Relaxed surfaces of AlCdSbS (Pca21)

Miller indices refer to the conventional cell with roughly a = 7.3 Å, b = 8.5 Å, c = 6.9 Å. A slab's termination, or an adsorbate's site, needn't be the most stable one. Unless it was free, the lattice is the bulk crystal's, which may come from another functional.

A (010) slab (8 Al, 8 Cd, 8 S and 8 Sb atoms), relaxed in r2SCAN+rVV10:
32
Lattice="7.0017 0 0 0 7.3439 0 0 0 28.9842" pbc="T T F"
S 2.78 0.538 7.133
S 6.281 3.134 7.133
Cd 0.388 0.953 7.75
Cd 3.889 2.719 7.75
Al 6.801 4.119 9.099
Al 3.3 6.897 9.099
Sb 2.422 4.414 9.321
Sb 5.922 6.602 9.321
Sb 2.43 0.719 11.337
Sb 5.93 2.953 11.337
Al 6.799 0.455 11.522
Al 3.298 3.217 11.522
Cd 0.149 4.353 13.369
Cd 3.65 6.663 13.369
S 2.738 4.234 13.495
S 6.239 6.782 13.495
S 2.738 0.562 15.49
S 6.239 3.11 15.49
Cd 0.149 0.681 15.616
Cd 3.65 2.991 15.616
Al 6.799 4.127 17.462
Al 3.298 6.889 17.462
Sb 2.43 4.391 17.647
Sb 5.93 6.625 17.647
Sb 2.422 0.742 19.663
Sb 5.922 2.93 19.663
Al 6.801 0.447 19.885
Al 3.3 3.225 19.885
Cd 0.388 4.625 21.234
Cd 3.889 6.391 21.234
S 2.78 4.21 21.851
S 6.281 6.806 21.851

A (010) slab with CO added as an adsorbate (8 Al, 1 C, 8 Cd, 1 O, 8 S and 8 Sb atoms), relaxed in r2SCAN+rVV10 with the first 16 atoms held:
34
Lattice="7.0017 0 0 0 7.3439 0 0 0 28.9842" pbc="T T F"
S 2.78 0.538 5.883
S 6.281 3.134 5.883
Cd 0.388 0.953 6.5
Cd 3.889 2.719 6.5
Al 6.801 4.119 7.849
Al 3.3 6.897 7.849
Sb 2.422 4.414 8.071
Sb 5.922 6.602 8.071
Sb 2.43 0.719 10.087
Sb 5.93 2.953 10.087
Al 6.799 0.455 10.272
Al 3.298 3.217 10.272
Cd 0.149 4.353 12.119
Cd 3.65 6.663 12.119
S 2.738 4.234 12.245
S 6.239 6.782 12.245
S 2.736 0.561 14.243
S 6.239 3.111 14.243
Cd 0.146 0.682 14.369
Cd 3.649 2.993 14.371
Al 6.798 4.127 16.217
Al 3.291 6.888 16.215
Sb 2.426 4.391 16.4
Sb 5.922 6.621 16.394
Sb 2.407 0.743 18.414
Sb 5.922 2.928 18.412
Al 6.788 0.435 18.63
Al 3.297 3.223 18.634
Cd 3.87 6.384 19.971
Cd 0.328 4.55 20.138
S 2.786 4.197 20.609
S 6.263 6.808 20.602
C 6.328 3.357 22.229
O 5.704 2.641 22.831
